Relaxed structures from a DFT study of these cases:
- the etch reaction MgF2(s) + DME(g) → MgF2(DME)(g) (DME = 1,2-dimethoxyethane) of bulk MgF2 (P42/mnm)
- the vacancy left by removing a top Mg atom (originally bonded to 5 F) and 2 F on MgF2(110)
- a top Mg atom (originally bonded to 5 F) carrying 1 DME (DME = 1,2-dimethoxyethane) on MgF2(110)
- the reaction Mg* + 2 F* + DME(g) → Mg vacancy + MgF2(DME)(g) (DME = 1,2-dimethoxyethane) at a top Mg atom (originally bonded to 5 F) on MgF2(110)
- the reaction Mg* + DME(g) → Mg(DME)* (DME = 1,2-dimethoxyethane) at a top Mg atom (originally bonded to 5 F) on MgF2(110)
- the reaction Mg(DME)* + 2 F* → Mg vacancy + MgF2(DME)(g) (DME = 1,2-dimethoxyethane) at a top Mg atom (originally bonded to 5 F) on MgF2(110)
- the reaction Mg* + 2 F* → Mg vacancy + MgF2(g) at a top Mg atom (originally bonded to 5 F) on MgF2(110)

They can include metastable forms and reference structures, such as a clean host or a free molecule. Learned potentials proposed many of the starting structures, and made any amorphous part.

A slab (C4F96H10Mg48O2), relaxed in r2SCAN+rVV10 with the first 40 atoms held:
160
Lattice="13.0206 0 0 6.5103 12.1487 0 0 0 30" pbc="T T F"
F 0.002 -0.001 6
F 6.512 -0.001 6
F 6.512 3.036 6
F 13.023 3.036 6
F 6.512 6.074 6
F 13.022 6.073 6
F 6.512 9.111 6
F 13.022 9.111 6
Mg 6.51 1.518 7.135
Mg 13.02 1.518 7.135
Mg 6.51 4.555 7.135
Mg 13.02 4.555 7.135
Mg 6.51 7.592 7.135
Mg 13.02 7.592 7.135
Mg 6.51 10.629 7.135
Mg 13.02 10.629 7.135
F 2.028 1.517 7.167
F 4.482 1.518 7.162
F 8.538 1.517 7.167
F 10.992 1.518 7.162
F 4.481 4.555 7.162
F 8.538 4.554 7.167
F 10.992 4.554 7.162
F 15.048 4.555 7.167
F 4.481 7.592 7.163
F 8.538 7.591 7.167
F 10.992 7.591 7.162
F 15.048 7.592 7.167
F 8.538 10.629 7.167
F 10.992 10.629 7.162
F 15.048 10.629 7.167
F 17.503 10.629 7.162
Mg 3.255 -0.001 7.346
Mg 9.765 -0.001 7.346
Mg 3.255 3.036 7.346
Mg 9.765 3.036 7.346
Mg 3.255 6.074 7.346
Mg 9.765 6.073 7.346
Mg 9.765 9.11 7.346
Mg 16.275 9.111 7.346
F 6.509 0 8.547
F 13.019 0 8.549
F 6.508 3.036 8.548
F 13.019 6.074 8.548
F 6.508 9.11 8.549
F 13.018 9.109 8.547
F 13.019 3.037 8.55
F 6.508 6.073 8.55
F 3.257 0.015 9.255
F 9.766 0.004 9.253
F 9.766 3.036 9.257
F 3.258 3.052 9.279
F 3.255 6.058 9.279
F 9.768 6.074 9.257
F 9.767 9.105 9.253
F 16.276 9.095 9.255
F 1.295 1.517 10.543
F 5.219 1.516 10.546
F 7.812 1.516 10.525
Mg 9.766 1.519 10.526
F 11.72 1.515 10.528
Mg 6.51 3.038 10.522
Mg 13.021 3.034 10.531
F 7.813 4.556 10.522
Mg 9.766 4.555 10.525
F 11.719 4.553 10.524
Mg 6.51 6.076 10.531
Mg 13.021 6.072 10.522
F 5.215 7.593 10.545
F 7.812 7.594 10.526
Mg 9.765 7.59 10.526
F 11.72 7.594 10.527
F 14.312 7.594 10.543
Mg 6.509 9.111 10.532
Mg 13.02 9.112 10.524
F 7.808 10.627 10.523
Mg 9.765 10.628 10.505
F 11.723 10.629 10.521
F 14.319 10.63 10.519
Mg 16.277 10.631 10.505
F 18.233 10.631 10.526
Mg 6.512 12.147 10.532
Mg 13.021 12.146 10.524
Mg 3.256 1.536 10.559
Mg 3.255 4.555 10.616
F 5.219 4.556 10.56
F 14.312 4.554 10.558
Mg 16.275 7.574 10.559
F 9.763 0 11.8
F 9.765 3.038 11.806
F 9.765 6.072 11.806
F 9.766 9.11 11.799
F 16.274 9.14 11.776
F 9.766 12.118 11.776
F 3.257 3.018 11.866
F 16.273 6.091 11.866
F 6.565 3.032 12.503
F 12.971 3.027 12.515
F 6.562 6.083 12.515
F 12.968 6.078 12.503
F 6.535 9.121 12.52
F 12.988 9.13 12.513
F 13.056 12.129 12.513
F 19.509 12.138 12.519
Mg 9.777 0.004 13.706
Mg 9.771 3.039 13.712
Mg 9.761 6.071 13.712
Mg 9.755 9.106 13.706
Mg 16.284 9.124 13.668
Mg 9.759 12.134 13.668
F 2.01 1.464 13.83
F 4.51 1.464 13.793
F 15.026 4.543 13.836
F 4.506 4.567 13.835
F 4.501 7.646 13.829
F 15.022 7.646 13.795
Mg 6.517 1.516 13.88
F 8.543 1.518 13.918
F 10.996 1.525 13.923
Mg 13.034 1.517 13.927
Mg 3.262 3.018 13.858
Mg 6.501 4.557 13.884
F 8.539 4.551 13.925
F 10.994 4.559 13.924
Mg 13.032 4.553 13.884
Mg 16.27 6.091 13.858
Mg 6.498 7.593 13.927
F 8.536 7.585 13.925
F 10.989 7.592 13.916
Mg 13.015 7.593 13.879
Mg 6.511 10.629 13.932
F 8.536 10.621 13.904
F 10.991 10.617 13.92
Mg 13.021 10.629 13.932
F 15.052 10.641 13.922
F 17.507 10.637 13.902
F 6.478 3.035 15.049
F 13.053 6.075 15.049
F 6.482 0.016 15.071
F 13.014 0 15.079
F 13.054 3.052 15.07
F 6.478 6.058 15.07
F 6.518 9.109 15.079
F 13.049 9.093 15.071
O 3.304 2.881 15.965
O 16.228 6.229 15.965
H 4.6 1.284 16.086
H 14.931 7.825 16.086
H 14.836 4.221 16.352
H 4.697 4.889 16.351
C 4.194 2.054 16.733
C 15.338 7.055 16.733
C 2.786 3.954 16.771
C 3.726 5.156 16.771
H 5.032 2.643 17.11
H 14.501 6.466 17.112
H 3.634 1.607 17.557
H 15.899 7.504 17.556
H 2.626 3.563 17.779
H 3.887 5.547 17.779

A slab (C4F96H10Mg48O2), relaxed in r2SCAN+rVV10 with the first 40 atoms held:
160
Lattice="13.0206 0 0 6.5103 12.1487 0 0 0 30" pbc="T T F"
F 0.002 -0.001 6
F 6.512 -0.001 6
F 6.512 3.036 6
F 13.023 3.036 6
F 6.512 6.074 6
F 13.022 6.073 6
F 6.512 9.111 6
F 13.022 9.111 6
Mg 6.51 1.518 7.135
Mg 13.02 1.518 7.135
Mg 6.51 4.555 7.135
Mg 13.02 4.555 7.135
Mg 6.51 7.592 7.135
Mg 13.02 7.592 7.135
Mg 6.51 10.629 7.135
Mg 13.02 10.629 7.135
F 2.028 1.517 7.167
F 4.482 1.518 7.162
F 8.538 1.517 7.167
F 10.992 1.518 7.162
F 4.481 4.555 7.162
F 8.538 4.554 7.167
F 10.992 4.554 7.162
F 15.048 4.555 7.167
F 4.481 7.592 7.163
F 8.538 7.591 7.167
F 10.992 7.591 7.162
F 15.048 7.592 7.167
F 8.538 10.629 7.167
F 10.992 10.629 7.162
F 15.048 10.629 7.167
F 17.503 10.629 7.162
Mg 3.255 -0.001 7.346
Mg 9.765 -0.001 7.346
Mg 3.255 3.036 7.346
Mg 9.765 3.036 7.346
Mg 3.255 6.074 7.346
Mg 9.765 6.073 7.346
Mg 9.765 9.11 7.346
Mg 16.275 9.111 7.346
F 6.509 0 8.549
F 13.018 0 8.549
F 6.509 9.11 8.549
F 13.018 9.11 8.549
F 6.508 3.036 8.55
F 13.019 3.036 8.551
F 6.508 6.073 8.551
F 13.019 6.074 8.55
F 3.256 0.012 9.254
F 9.766 0.006 9.253
F 3.256 3.049 9.274
F 9.766 3.036 9.258
F 3.255 6.061 9.274
F 9.767 6.073 9.258
F 9.766 9.103 9.253
F 16.276 9.097 9.254
F 1.293 1.516 10.544
F 5.217 1.516 10.547
F 7.812 1.516 10.529
Mg 9.766 1.521 10.528
F 11.719 1.516 10.529
Mg 6.51 3.036 10.53
Mg 13.02 3.036 10.531
F 7.813 4.555 10.525
Mg 9.765 4.555 10.528
F 11.717 4.555 10.525
Mg 6.51 6.074 10.531
Mg 13.02 6.073 10.53
F 5.217 7.594 10.545
F 7.812 7.594 10.528
Mg 9.765 7.589 10.528
F 11.719 7.594 10.53
F 14.313 7.594 10.546
Mg 6.51 9.111 10.531
Mg 13.02 9.112 10.529
F 7.808 10.628 10.523
Mg 9.765 10.625 10.504
F 11.722 10.628 10.523
F 14.318 10.63 10.523
Mg 16.276 10.633 10.504
F 18.233 10.631 10.523
Mg 6.51 12.147 10.53
Mg 13.02 12.147 10.529
Mg 3.255 1.533 10.554
Mg 3.255 4.555 10.602
F 5.219 4.554 10.557
F 14.312 4.556 10.556
Mg 16.276 7.577 10.554
F 9.763 0 11.801
F 9.766 3.038 11.811
F 9.764 6.071 11.811
F 9.767 9.109 11.801
F 16.276 9.142 11.772
F 9.765 12.116 11.772
F 3.253 3.021 11.85
F 16.278 6.089 11.851
F 6.568 3.03 12.515
F 12.965 3.032 12.514
F 6.564 6.078 12.514
F 12.961 6.078 12.515
F 6.54 9.125 12.52
F 12.989 9.127 12.519
F 13.051 12.132 12.52
F 19.5 12.133 12.519
Mg 9.764 0.005 13.707
Mg 9.771 3.039 13.719
Mg 9.759 6.071 13.719
Mg 9.766 9.105 13.707
Mg 16.272 9.123 13.664
Mg 9.769 12.135 13.664
F 2.005 1.471 13.798
F 4.504 1.468 13.795
Mg 3.25 3.027 13.829
F 4.505 4.552 13.823
F 15.024 4.558 13.821
Mg 16.279 6.083 13.831
F 4.504 7.639 13.804
F 15.026 7.641 13.79
Mg 6.503 1.517 13.903
F 8.538 1.522 13.929
F 10.993 1.517 13.925
Mg 13.026 1.519 13.912
F 8.537 4.548 13.935
Mg 6.497 4.553 13.901
F 10.993 4.561 13.937
Mg 13.034 4.556 13.902
Mg 6.504 7.591 13.914
F 8.538 7.592 13.925
F 10.992 7.587 13.93
Mg 13.027 7.593 13.901
Mg 6.51 10.629 13.933
F 8.541 10.62 13.915
F 10.994 10.617 13.916
Mg 13.02 10.629 13.936
F 15.046 10.64 13.915
F 17.5 10.638 13.915
F 0.03 0.006 15.079
F 6.484 0.009 15.081
F 6.45 3.033 15.071
F 13.048 3.041 15.067
F 6.484 6.067 15.067
F 13.082 6.078 15.071
F 6.483 9.105 15.079
F 13.048 9.099 15.08
O 3.255 2.901 15.925
O 16.266 6.215 15.93
H 2.652 0.957 16.047
H 16.825 8.171 16.046
H 4.403 1.226 16.429
H 4.731 4.285 16.416
H 14.795 4.83 16.439
H 15.077 7.868 16.413
C 3.383 1.608 16.529
C 16.103 7.508 16.526
C 3.741 3.973 16.757
C 2.77 5.14 16.767
H 3.106 1.668 17.583
H 16.371 7.46 17.582
H 3.835 3.58 17.771
H 15.713 5.531 17.783

A molecule (C4F2H10MgO2), relaxed in r2SCAN+rVV10:
19
C4F2H10MgO2
Mg -0.857 -0.201 1.416
F -0.806 -1.805 2.189
F -1.525 1.445 1.638
O 1.122 -0.086 0.788
C 2.092 -0.98 1.346
C 1.242 0.072 -0.626
C -0.016 0.747 -1.1
O -1.105 -0.095 -0.7
C -2.373 0.453 -1.096
H 1.865 -1.071 2.404
H 2.006 -1.964 0.881
H 3.094 -0.572 1.198
H 1.344 -0.916 -1.09
H 2.122 0.678 -0.866
H -0.137 1.732 -0.634
H -0.005 0.851 -2.189
H -2.534 1.407 -0.59
H -3.131 -0.263 -0.788
H -2.397 0.568 -2.181

A molecule (C4F2H10MgO2), relaxed in r2SCAN+rVV10:
19
C4F2H10MgO2
Mg -1.572 -0.79 0.052
F -3.284 -0.369 0.227
F -0.501 -2.152 -0.431
O -0.535 0.643 -1.099
C -0.39 0.261 -2.473
C 0.725 0.845 -0.452
C 0.409 1.093 1.003
O -0.292 -0.031 1.556
C 0.582 -1.033 2.105
H 0.12 -0.703 -2.537
H -1.395 0.179 -2.881
H 0.163 1.032 -3.013
H 1.233 1.71 -0.891
H 1.345 -0.049 -0.584
H 1.319 1.285 1.576
H -0.264 1.946 1.099
H 1.171 -0.588 2.91
H -0.055 -1.819 2.501
H 1.219 -1.46 1.33
